Relaxed point defects in Er2TeSe2 (Immm)

Each is one defect in a periodic cell, named by the atoms that it adds and removes. Nearby atoms may have rearranged, and its site needn't be the most stable one. Unless it was free, the lattice is the bulk crystal's, which may come from another functional.

Te in place of one Er atom (Er19Se20Te11, charge -2, atomic moments summing to 0.7 μB), relaxed in r2SCAN+rVV10:
50
Lattice="-4.1661 11.132 0 -6.2492 -8.349 -6.5641 -10.4154 -2.783 6.5641" pbc="T T T"
Er -6.244 -2.855 -4.33
Er -10.398 -2.714 -4.309
Se -6.196 -5.581 -4.049
Se -10.462 -5.519 -4.027
Se -10.365 0.013 -4.026
Se -6.17 -0.039 -4.05
Se -12.44 -8.344 -2.492
Se -8.304 -2.78 -2.452
Se -4.111 -2.827 -2.518
Se -12.496 -2.773 -2.442
Se -12.54 2.793 -2.435
Er -12.487 -5.562 -2.16
Er -8.264 -5.628 -2.232
Er -12.438 0.088 -2.186
Er -8.302 0.059 -2.217
Se -8.068 2.77 -2.235
Er -8.321 5.454 -2.23
Er -4.101 -0.039 -2.123
Er -16.719 0.014 -2.04
Te -14.566 -5.541 0.021
Te -10.376 -5.483 0.003
Te -6.166 -0.174 0.02
Te -10.359 -0.046 0.018
Te -2.034 1.315 0.027
Te -2.059 5.298 0.003
Te -10.363 5.617 0.007
Te -6.222 5.942 0.02
Te -14.54 -0.072 0.052
Te -18.768 -0.04 0.115
Te -6.157 9.735 0.104
Er -12.443 -5.579 2.172
Er -16.716 -0.04 2.237
Er -12.447 -0.027 2.175
Er -8.245 -0.029 2.172
Er -4.015 -0.003 2.181
Er -12.433 5.574 2.164
Er -8.31 5.592 2.232
Se -16.612 2.771 2.477
Se -12.465 2.773 2.479
Se -8.289 2.786 2.459
Se -12.425 -2.802 2.595
Se -8.35 -2.791 2.582
Se -8.399 8.327 2.632
Se -10.308 0.011 4.024
Se -14.477 5.517 4.025
Se -14.53 -0.013 4.069
Se -10.402 5.543 4.113
Er -14.553 2.765 4.378
Er -10.372 2.767 4.364
Er -10.391 -2.803 4.592

Er in place of one Se atom (Er21Se19Te10, charge +1), relaxed in r2SCAN+rVV10:
50
Lattice="-4.1661 11.132 0 -6.2492 -8.349 -6.5641 -10.4154 -2.783 6.5641" pbc="T T T"
Er -10.433 -2.812 -4.384
Er -6.253 -2.777 -4.448
Er -10.38 2.77 -4.44
Se -6.25 -5.574 -4.158
Se -10.446 -0.01 -4.208
Se -6.21 0.017 -4.185
Se -10.416 -5.574 -4.118
Se -12.492 2.774 -2.577
Se -12.47 -8.35 -2.52
Se -12.481 -2.782 -2.473
Se -8.331 -2.803 -2.487
Se -4.172 -2.749 -2.51
Er -8.314 -0.063 -2.42
Er -8.317 5.667 -2.354
Er -8.312 -5.595 -2.273
Er -16.657 -0.001 -2.264
Er -12.518 0.005 -2.3
Er -4.125 0.034 -2.266
Er -12.444 -5.572 -2.175
Er -8.354 2.775 -0.256
Te -14.567 0.012 -0.064
Te -18.735 0.066 -0.053
Te -10.329 0.304 -0.104
Te -6.326 0.377 -0.117
Te -10.331 5.203 -0.073
Te -6.34 5.225 -0.074
Te -14.58 -5.628 -0.037
Te -10.369 -5.545 -0.029
Te -2.069 -0.01 -0.049
Te -2.131 5.53 -0.022
Er -12.486 -5.556 2.131
Er -16.659 0.007 2.104
Er -12.489 0.012 2.123
Er -4.179 0.004 2.137
Er -12.505 5.56 2.202
Er -8.35 -0.013 2.253
Er -8.351 5.574 2.283
Se -8.344 8.353 2.335
Se -12.48 -2.771 2.394
Se -8.32 -2.789 2.354
Se -16.66 2.772 2.394
Se -12.502 2.789 2.441
Se -8.35 2.781 2.527
Se -14.565 0.006 3.997
Se -10.459 -0.009 4.063
Se -14.592 5.551 4.063
Se -10.449 5.569 4.104
Er -10.386 -2.776 4.318
Er -14.584 2.773 4.31
Er -10.453 2.776 4.397

Er in place of one Se atom (Er21Se19Te10, charge +3), loosely relaxed in r2SCAN+rVV10:
50
Lattice="-4.1661 11.132 0 -6.2492 -8.349 -6.5641 -10.4154 -2.783 6.5641" pbc="T T T"
Er -6.242 -2.779 -4.474
Er -10.407 2.778 -4.462
Er -10.423 -2.807 -4.409
Se -6.248 -5.575 -4.15
Se -10.443 -0.013 -4.192
Se -6.232 0.018 -4.182
Se -10.42 -5.563 -4.098
Se -12.489 2.779 -2.576
Se -12.467 -8.355 -2.535
Se -12.476 -2.775 -2.488
Se -8.314 -2.808 -2.511
Se -4.176 -2.736 -2.512
Er -8.326 -0.109 -2.418
Er -8.333 5.711 -2.367
Er -8.324 -5.601 -2.264
Er -12.522 0.018 -2.278
Er -4.127 0.047 -2.292
Er -16.663 -0.008 -2.207
Er -12.427 -5.577 -2.146
Er -8.407 2.778 -0.268
Te -14.57 -5.639 -0.055
Te -2.091 -0.013 -0.055
Te -14.564 0.055 -0.051
Te -10.32 0.341 -0.102
Te -6.339 0.47 -0.121
Te -6.35 5.121 -0.081
Te -10.324 5.197 -0.064
Te -10.357 -5.522 -0.023
Te -18.744 0.033 -0.039
Te -2.138 5.484 -0.03
Er -12.478 -5.547 2.127
Er -16.659 0.012 2.113
Er -12.497 0.01 2.138
Er -4.159 0.034 2.118
Er -8.314 -0.121 2.23
Er -12.51 5.527 2.199
Er -8.332 5.663 2.264
Se -12.47 -2.764 2.391
Se -8.313 -2.825 2.4
Se -16.672 2.781 2.409
Se -8.354 8.382 2.371
Se -12.497 2.779 2.451
Se -8.339 2.78 2.509
Se -14.568 0.01 3.998
Se -10.41 -0.007 4.028
Se -14.591 5.551 4.068
Se -10.412 5.552 4.082
Er -10.414 -2.787 4.336
Er -14.583 2.781 4.298
Er -10.476 2.767 4.414

Er in place of one Se atom (Er21Se19Te10, charge +5), loosely relaxed in r2SCAN+rVV10:
50
Lattice="-4.1661 11.132 0 -6.2492 -8.349 -6.5641 -10.4154 -2.783 6.5641" pbc="T T T"
Er -10.523 2.772 -4.623
Er -10.387 -2.791 -4.478
Er -6.21 -2.802 -4.536
Se -10.362 -5.586 -4.131
Se -10.233 0.05 -4.058
Se -6.312 0.064 -4.093
Se -6.109 -5.645 -4.042
Se -8.259 -2.881 -2.576
Se -4.172 -2.677 -2.569
Se -12.462 -8.329 -2.452
Se -12.429 -2.815 -2.544
Er -8.314 -5.598 -2.27
Er -12.423 -0.072 -2.313
Se -12.187 2.746 -2.285
Er -12.402 -5.569 -2.2
Er -8.226 -0.292 -2.168
Er -16.62 -0.002 -2.197
Er -4.202 0.071 -2.234
Er -8.269 5.87 -2.165
Te -14.531 -5.453 -0.093
Te -14.424 -0.022 -0.087
Te -10.357 -5.541 -0.041
Te -10.368 -0.197 -0.001
Te -2.146 -0.055 -0.025
Te -18.705 0.006 0.029
Te -6.266 0.227 -0.007
Te -6.285 5.312 -0.033
Te -10.411 5.758 0.009
Er -10.688 2.778 0.279
Er -16.424 0.006 1.933
Er -12.46 -5.585 2.1
Er -4.234 0.022 2.151
Se -8.53 2.803 2.236
Er -8.297 5.639 2.232
Er -12.482 -0.135 2.272
Er -8.286 -0.025 2.271
Se -12.474 2.782 2.327
Er -12.57 5.68 2.269
Se -8.286 8.4 2.443
Se -12.473 -2.819 2.479
Se -8.317 -2.753 2.497
Se -16.74 2.724 2.485
Se -14.58 0.038 4.038
Se -10.394 0.009 4.112
Se -14.615 5.548 4.091
Se -10.411 5.578 4.069
Er -10.409 -2.775 4.39
Er -14.651 2.794 4.378
Er -10.405 2.803 4.409
Te -12.506 2.729 6.482

Er in place of one Se atom (Er21Se19Te10, charge +2, atomic moments summing to 0.8 μB), relaxed in r2SCAN+rVV10:
50
Lattice="-4.1661 11.132 0 -6.2492 -8.349 -6.5641 -10.4154 -2.783 6.5641" pbc="T T T"
Er -6.247 -2.777 -4.453
Er -10.426 -2.809 -4.4
Er -10.385 2.775 -4.448
Se -6.251 -5.574 -4.153
Se -10.451 -0.011 -4.198
Se -6.226 0.018 -4.181
Se -10.417 -5.573 -4.101
Se -12.483 2.779 -2.576
Se -12.469 -8.356 -2.534
Se -12.479 -2.775 -2.483
Se -8.321 -2.802 -2.502
Se -4.177 -2.747 -2.505
Er -8.328 -0.07 -2.404
Er -8.327 5.667 -2.35
Er -8.316 -5.593 -2.259
Er -12.52 0.012 -2.276
Er -4.13 0.038 -2.279
Er -12.439 -5.576 -2.162
Er -16.659 -0.004 -2.228
Er -8.393 2.777 -0.312
Te -14.57 0.028 -0.051
Te -18.742 0.053 -0.053
Te -10.345 0.294 -0.098
Te -6.313 0.423 -0.115
Te -10.345 5.222 -0.063
Te -6.326 5.174 -0.071
Te -14.573 -5.635 -0.047
Te -10.368 -5.531 -0.024
Te -2.08 -0.005 -0.049
Te -2.131 5.506 -0.028
Er -12.484 -5.551 2.137
Er -16.67 0.01 2.116
Er -12.494 0.012 2.131
Er -4.164 0.01 2.122
Er -8.324 -0.045 2.208
Er -12.501 5.549 2.192
Er -8.334 5.597 2.243
Se -12.476 -2.768 2.396
Se -8.318 -2.794 2.393
Se -16.664 2.779 2.404
Se -8.348 8.355 2.365
Se -12.502 2.786 2.451
Se -8.341 2.781 2.517
Se -14.573 0.009 3.996
Se -10.42 -0.008 4.035
Se -14.587 5.553 4.064
Se -10.417 5.56 4.085
Er -10.408 -2.782 4.329
Er -14.588 2.779 4.306
Er -10.466 2.77 4.403

Er in place of one Se atom (Er21Se19Te10, charge +4, atomic moments summing to 0.5 μB), loosely relaxed in r2SCAN+rVV10:
50
Lattice="-4.1661 11.132 0 -6.2492 -8.349 -6.5641 -10.4154 -2.783 6.5641" pbc="T T T"
Er -10.389 -2.768 -4.468
Er -6.212 -2.785 -4.489
Er -10.414 2.782 -4.471
Se -10.38 -5.567 -4.132
Se -6.188 -5.592 -4.089
Se -10.326 0.029 -4.078
Se -6.245 0.037 -4.08
Se -8.284 -2.784 -2.551
Se -12.468 -8.332 -2.461
Se -12.456 -2.81 -2.545
Se -4.157 -2.763 -2.536
Er -8.333 -5.523 -2.277
Er -12.466 -0.061 -2.279
Se -12.284 2.777 -2.272
Er -12.421 -5.567 -2.206
Er -8.249 -0.112 -2.221
Er -16.635 -0.011 -2.181
Er -4.158 0.009 -2.176
Er -8.281 5.704 -2.243
Te -14.546 -5.492 -0.094
Te -6.269 5.363 -0.054
Te -10.377 -5.504 -0.043
Te -10.378 -0.224 -0.013
Te -14.487 -0.07 -0.048
Te -2.076 -0.051 0.042
Te -18.706 0.004 0.029
Te -6.253 0.182 0.001
Te -10.408 5.77 -0.019
Er -10.594 2.772 0.171
Er -16.505 -0.011 2.033
Er -12.477 -5.585 2.119
Er -8.28 -0.037 2.246
Er -4.193 0.026 2.17
Se -8.497 2.798 2.225
Er -8.29 5.64 2.197
Er -12.559 5.666 2.237
Er -12.498 -0.123 2.254
Se -12.428 2.778 2.259
Se -16.689 2.734 2.442
Se -12.471 -2.822 2.505
Se -8.325 -2.76 2.498
Se -8.305 8.398 2.454
Se -10.403 5.567 4.041
Se -14.564 0.008 4.065
Se -10.392 -0.001 4.092
Se -14.593 5.533 4.074
Er -10.401 -2.787 4.417
Er -14.626 2.775 4.359
Er -10.402 2.791 4.378
Te -12.493 2.787 6.48

Er in place of one Te atom (Er21Se20Te9, charge +1, atomic moments summing to 1.3 μB), relaxed in r2SCAN+rVV10:
50
Lattice="-4.1661 11.132 0 -6.2492 -8.349 -6.5641 -10.4154 -2.783 6.5641" pbc="T T T"
Er -6.249 -2.763 -4.393
Er -10.394 -2.747 -4.418
Er -10.418 2.801 -4.34
Se -10.353 -5.558 -4.052
Se -6.252 -5.543 -4.033
Se -10.415 0.026 -4.032
Se -6.245 0.026 -4.047
Se -12.557 -2.789 -2.604
Se -8.318 -2.773 -2.472
Se -4.184 -2.765 -2.468
Se -12.496 -8.321 -2.441
Se -12.39 2.793 -2.259
Se -8.416 2.799 -2.264
Er -12.511 -5.536 -2.239
Er -16.674 0.004 -2.164
Er -12.536 -0.031 -2.186
Er -8.297 -0.01 -2.166
Er -8.314 -5.517 -2.137
Er -4.156 0.022 -2.147
Er -8.343 5.623 -2.147
Te -14.587 -5.479 -0.054
Te -10.447 -5.405 -0.044
Te -14.609 -0.065 0.036
Te -10.428 -0.121 0.021
Te -6.227 -0.031 0.046
Er -10.417 3.03 -0.014
Te -6.206 5.604 -0.046
Te -18.752 0.01 0.063
Te -2.073 0 0.062
Er -8.352 5.627 2.049
Er -12.483 5.62 2.077
Er -12.513 -5.545 2.168
Er -12.539 -0.019 2.233
Er -8.313 -0.001 2.23
Er -4.16 0.026 2.249
Se -8.431 2.815 2.246
Er -16.685 0.012 2.263
Se -12.416 2.795 2.258
Se -12.503 -2.778 2.527
Se -8.335 -2.763 2.484
Se -16.716 2.793 2.487
Se -8.354 8.387 2.486
Se -14.516 5.574 3.988
Se -10.409 5.593 3.956
Se -14.592 0.028 4.139
Se -10.415 0.032 4.09
Er -14.56 2.814 4.297
Er -10.407 2.822 4.334
Er -10.405 -2.766 4.407
Te -12.483 2.84 6.503

Er in place of one Te atom (Er21Se20Te9, charge +3), relaxed in r2SCAN+rVV10:
50
Lattice="-4.1661 11.132 0 -6.2492 -8.349 -6.5641 -10.4154 -2.783 6.5641" pbc="T T T"
Er -6.241 -2.757 -4.417
Er -10.393 -2.736 -4.432
Er -10.412 2.8 -4.343
Se -10.372 -5.552 -4.079
Se -6.258 -5.541 -4.014
Se -10.418 0.028 -4.033
Se -6.237 0.041 -4.047
Se -12.545 -2.795 -2.578
Se -8.322 -2.766 -2.492
Se -4.18 -2.746 -2.484
Se -12.488 -8.318 -2.427
Er -12.494 -5.55 -2.216
Er -8.359 -5.488 -2.187
Er -12.55 -0.051 -2.203
Er -8.273 -0.032 -2.195
Se -12.391 2.798 -2.228
Se -8.444 2.81 -2.229
Er -8.323 5.666 -2.187
Er -16.674 -0.001 -2.14
Er -4.153 0.027 -2.126
Te -14.585 -5.503 -0.07
Te -10.415 -5.36 -0.042
Te -14.589 -0.076 0.029
Te -10.419 -0.134 0.015
Te -6.244 -0.012 0.043
Er -10.421 2.898 -0.005
Te -6.249 5.553 -0.037
Te -18.747 0.015 0.071
Te -2.072 -0.005 0.075
Er -12.517 5.651 2.123
Er -8.319 5.665 2.108
Er -12.516 -5.54 2.153
Er -12.539 -0.056 2.248
Er -16.645 0.013 2.215
Er -4.184 0.039 2.213
Se -12.393 2.8 2.221
Se -8.434 2.82 2.223
Er -8.283 -0.031 2.25
Se -12.498 -2.781 2.541
Se -8.332 -2.759 2.499
Se -16.722 2.793 2.486
Se -8.353 8.404 2.483
Se -10.411 5.587 3.947
Se -14.534 5.566 3.995
Se -14.574 0.045 4.122
Se -10.406 0.027 4.087
Er -14.597 2.818 4.333
Er -10.42 2.814 4.337
Er -10.411 -2.762 4.434
Te -12.494 2.865 6.494

Er in place of one Te atom (Er21Se20Te9, charge +5), loosely relaxed in r2SCAN+rVV10:
50
Lattice="-4.1661 11.132 0 -6.2492 -8.349 -6.5641 -10.4154 -2.783 6.5641" pbc="T T T"
Er -10.387 -2.678 -4.487
Er -6.236 -2.741 -4.448
Er -10.409 2.811 -4.32
Se -10.509 -5.537 -4.229
Se -6.26 -5.528 -3.995
Se -6.228 0.042 -4.042
Se -10.422 0.056 -4.028
Se -12.415 -2.781 -2.47
Se -8.34 -2.775 -2.538
Se -4.169 -2.759 -2.52
Se -12.484 -8.316 -2.41
Er -8.537 -5.478 -2.428
Er -8.144 5.67 -2.431
Er -12.483 -5.568 -2.191
Er -12.536 -0.015 -2.181
Er -8.265 -0.044 -2.223
Er -16.676 -0.001 -2.106
Er -4.153 0.022 -2.104
Se -12.345 2.849 -2.129
Se -8.465 2.843 -2.145
Te -14.581 -5.397 -0.094
Te -10.337 -5.378 -0.051
Te -6.336 5.664 -0.058
Te -10.406 -0.318 0.035
Te -14.562 -0.099 0.029
Te -6.279 -0.104 0.038
Er -10.4 2.594 0.014
Te -18.745 0.011 0.1
Te -2.087 -0.017 0.117
Er -12.524 -5.487 2.116
Er -16.591 -0.01 2.171
Er -4.247 0.014 2.157
Se -12.372 2.836 2.159
Se -8.447 2.839 2.171
Er -12.553 -0.064 2.286
Er -8.278 -0.054 2.294
Se -16.589 2.803 2.331
Er -12.714 5.668 2.323
Er -8.135 5.679 2.299
Se -8.361 -2.765 2.547
Se -8.331 8.401 2.524
Se -12.493 -2.761 2.565
Se -10.412 5.597 3.857
Se -14.584 0.049 4.15
Se -10.41 0.057 4.106
Se -14.661 5.582 4.126
Er -10.415 2.827 4.318
Er -14.607 2.803 4.356
Er -10.436 -2.715 4.503
Te -12.493 2.862 6.468

Er in place of one Te atom (Er21Se20Te9, charge -1), relaxed in r2SCAN+rVV10:
50
Lattice="-4.1661 11.132 0 -6.2492 -8.349 -6.5641 -10.4154 -2.783 6.5641" pbc="T T T"
Er -6.264 -2.76 -4.366
Er -10.394 -2.746 -4.39
Er -10.422 2.802 -4.322
Se -10.353 -5.556 -4.062
Se -6.237 0.015 -4.07
Se -6.239 -5.542 -4.049
Se -10.408 0.027 -4.045
Se -12.555 -2.798 -2.586
Se -12.505 -8.328 -2.45
Se -8.319 -2.762 -2.437
Se -4.197 -2.76 -2.444
Er -12.519 -5.541 -2.264
Er -8.308 -5.511 -2.155
Er -16.678 0.007 -2.198
Er -12.524 -0.025 -2.194
Er -8.296 0.028 -2.167
Er -4.145 0.037 -2.172
Se -12.379 2.801 -2.241
Se -8.419 2.817 -2.24
Er -8.309 5.621 -2.175
Te -14.591 -5.469 -0.048
Te -10.453 -5.458 -0.046
Te -10.427 -0.188 0.021
Te -14.63 -0.045 0.03
Te -6.218 -0.031 0.049
Er -10.419 2.944 -0.012
Te -6.19 5.657 -0.044
Te -18.757 0.02 0.058
Te -2.062 0.016 0.056
Er -12.501 5.611 2.119
Er -8.352 5.628 2.059
Er -12.525 -5.549 2.194
Er -12.553 0.002 2.232
Er -8.342 0.022 2.24
Se -12.412 2.8 2.246
Se -8.435 2.831 2.222
Er -16.723 0.009 2.314
Er -4.151 0.027 2.27
Se -8.335 -2.758 2.446
Se -16.68 2.793 2.449
Se -12.501 -2.778 2.494
Se -8.346 8.394 2.479
Se -14.534 5.58 4.029
Se -10.409 5.589 3.98
Se -10.433 0.031 4.103
Se -14.611 0.025 4.169
Er -14.524 2.804 4.259
Er -10.39 2.811 4.312
Er -10.395 -2.765 4.373
Te -12.478 2.812 6.506

Er in place of one Te atom (Er21Se20Te9, charge +2, atomic moments summing to 0.6 μB), relaxed in r2SCAN+rVV10:
50
Lattice="-4.1661 11.132 0 -6.2492 -8.349 -6.5641 -10.4154 -2.783 6.5641" pbc="T T T"
Er -6.254 -2.756 -4.399
Er -10.399 -2.736 -4.433
Er -10.417 2.802 -4.342
Se -10.361 -5.552 -4.063
Se -6.238 0.026 -4.051
Se -6.26 -5.541 -4.017
Se -10.428 0.029 -4.023
Se -12.565 -2.794 -2.601
Se -8.331 -2.762 -2.483
Se -4.186 -2.763 -2.471
Se -12.494 -8.318 -2.43
Se -8.424 2.802 -2.258
Er -12.496 -5.544 -2.209
Er -12.556 -0.052 -2.179
Er -8.293 -0.002 -2.176
Er -4.153 0.021 -2.151
Se -12.394 2.799 -2.239
Er -8.318 5.633 -2.18
Er -8.342 -5.487 -2.149
Er -16.672 -0.003 -2.137
Te -14.584 -5.479 -0.058
Te -6.219 5.575 -0.053
Te -10.435 -5.369 -0.039
Te -14.603 -0.085 0.039
Te -10.424 -0.117 0.022
Te -6.238 -0.028 0.041
Er -10.404 2.986 -0.019
Te -18.749 -0.001 0.07
Te -2.075 -0.004 0.069
Er -8.335 5.654 2.048
Er -12.498 5.616 2.092
Er -12.515 -5.542 2.171
Er -12.539 -0.024 2.239
Er -8.29 -0.037 2.236
Er -4.185 0.041 2.214
Se -8.428 2.817 2.231
Er -16.679 0.009 2.266
Se -12.409 2.79 2.251
Se -12.494 -2.776 2.533
Se -8.325 -2.772 2.496
Se -16.701 2.794 2.464
Se -8.349 8.401 2.49
Se -10.398 5.589 3.938
Se -14.521 5.57 3.997
Se -14.588 0.027 4.144
Se -10.404 0.03 4.087
Er -14.564 2.809 4.293
Er -10.418 2.819 4.344
Er -10.408 -2.767 4.421
Te -12.49 2.86 6.499

Er in place of one Te atom (Er21Se20Te9, charge +4, atomic moments summing to 0.5 μB), loosely relaxed in r2SCAN+rVV10:
50
Lattice="-4.1661 11.132 0 -6.2492 -8.349 -6.5641 -10.4154 -2.783 6.5641" pbc="T T T"
Er -10.389 -2.708 -4.462
Er -6.239 -2.75 -4.436
Er -10.411 2.801 -4.33
Se -10.431 -5.547 -4.155
Se -6.259 -5.538 -4.019
Se -10.419 0.039 -4.023
Se -6.237 0.039 -4.038
Se -12.492 -2.791 -2.543
Se -8.329 -2.771 -2.517
Se -4.178 -2.754 -2.505
Se -12.489 -8.317 -2.414
Er -8.446 -5.485 -2.31
Er -8.236 5.666 -2.311
Er -12.49 -5.559 -2.209
Er -12.544 -0.039 -2.187
Er -8.271 -0.04 -2.2
Se -12.374 2.819 -2.18
Se -8.448 2.823 -2.186
Er -16.676 -0.003 -2.117
Er -4.153 0.023 -2.113
Te -14.582 -5.409 -0.082
Te -6.288 5.634 -0.053
Te -10.378 -5.351 -0.049
Te -10.412 -0.202 0.028
Te -14.576 -0.106 0.036
Te -6.258 -0.078 0.044
Er -10.412 2.787 0.001
Te -18.744 -0.001 0.09
Te -2.081 -0.035 0.098
Er -12.521 -5.514 2.133
Er -16.617 -0.004 2.2
Er -4.216 0.023 2.189
Se -12.388 2.816 2.191
Se -8.436 2.828 2.197
Er -12.605 5.659 2.215
Er -8.239 5.671 2.189
Er -12.543 -0.06 2.27
Er -8.283 -0.043 2.273
Se -16.665 2.795 2.406
Se -8.344 -2.762 2.527
Se -8.344 8.401 2.51
Se -12.494 -2.771 2.559
Se -10.41 5.589 3.913
Se -14.586 5.572 4.047
Se -14.578 0.047 4.141
Se -10.406 0.041 4.103
Er -14.6 2.811 4.339
Er -10.416 2.821 4.328
Er -10.421 -2.741 4.47
Te -12.495 2.868 6.478
